Relaxed structures: R-3m RbDyO2(0001) on R-3m Al4C3(0001)

2 cells of RbDyO2(0001) on 2 of Al4C3(0001), with [11-20] along [1-210]; the film is strained by −3.9% and −3.9% in the plane and +1.9% along its normal. The learned potential PET-MAD placed the film on the substrate, for up to three pairs of terminations. DFT then relaxed up to 6 Å on each side of the interface, with the rest of the substrate held and the rest of the film rigid, and the same atoms of each slab alone.

The interface (24 Al, 18 C, 6 Dy, 12 O and 6 Rb atoms), relaxed in r2SCAN+rVV10:
66
Lattice="3.3304 0 0 0 5.7685 0 0 0 60.48" pbc="T T F"
Al 3.329 1.918 7.529
Al 1.663 4.802 7.529
C 1.663 2.879 7.766
C 3.329 5.763 7.766
Al 1.667 2.881 9.708
Al 0.002 5.765 9.708
C 0 1.919 10.714
C 1.665 4.804 10.714
Al 1.667 0.957 11.696
Al 0.001 3.841 11.696
C 1.665 0.961 13.605
C 0 3.846 13.605
Al 0 1.923 13.942
Al 1.665 4.807 13.942
Al 1.665 0.961 15.761
Al 0 3.846 15.761
C 0 1.923 16.098
C 1.665 4.807 16.098
Al 0 1.923 18.01
Al 1.665 4.807 18.01
C 1.665 0.961 19.001
C 0 3.846 19.001
Al 0 0 19.992
Al 1.665 2.884 19.992
C 0 0 21.904
C 1.665 2.884 21.904
Al 1.665 0.961 22.242
Al 0 3.846 22.242
Al 0 0 24.06
Al 1.665 2.884 24.06
C 1.665 0.961 24.398
C 0 3.846 24.398
Al 1.665 0.96 26.309
Al 0 3.849 26.31
C 1.665 2.886 27.302
C 0 5.767 27.303
Al 0 1.92 28.286
Al 1.665 4.81 28.303
C 0 1.924 30.221
C 1.665 4.806 30.251
Al 1.665 2.877 30.427
Al 0 0.009 30.462
Rb 0.005 3.84 33.689
O 1.671 2.817 35.496
O 0.005 5.574 35.6
Dy 0.005 1.772 36.635
Dy 1.671 4.676 36.8
O 1.671 0.865 37.891
O 0.005 3.67 37.949
Rb 1.67 2.746 40.016
Rb 0.005 5.631 40.016
O 0.004 1.786 42.125
O 1.669 4.67 42.125
Dy 1.669 0.824 43.317
Dy 0.004 3.708 43.317
O 1.669 2.747 44.509
O 0.004 5.631 44.509
Rb 0.005 1.785 46.617
Rb 1.67 4.669 46.617
O 1.666 0.788 48.726
O 0.001 3.738 48.678
Dy 1.668 2.737 49.846
Dy 0.003 5.639 49.991
O 0.003 1.836 51.033
O 1.668 4.606 51.125
Rb 0.003 3.582 52.988

The strained slab of R-3m RbDyO2(0001) alone (6 Dy, 12 O and 6 Rb atoms), relaxed in r2SCAN+rVV10:
24
Lattice="3.3304 0 0 0 5.7685 0 0 0 33.6" pbc="T T F"
Rb 0 3.857 7.184
O 1.664 2.83 8.963
O 3.329 5.586 9.073
Dy 3.329 1.784 10.119
Dy 1.664 4.689 10.283
O 1.664 0.877 11.367
O 3.329 3.681 11.423
Rb 1.665 2.758 13.501
Rb 0 5.642 13.501
O 3.329 1.797 15.61
O 1.664 4.681 15.61
Dy 1.664 0.835 16.802
Dy 3.329 3.719 16.802
O 1.664 2.759 17.995
O 3.33 5.643 17.995
Rb 0 1.796 20.102
Rb 1.665 4.681 20.102
O 1.661 0.799 22.212
O 3.326 3.75 22.163
Dy 1.663 2.748 23.332
Dy 3.328 5.651 23.476
O 3.328 1.847 24.519
O 1.663 4.617 24.611
Rb 3.329 3.593 26.473
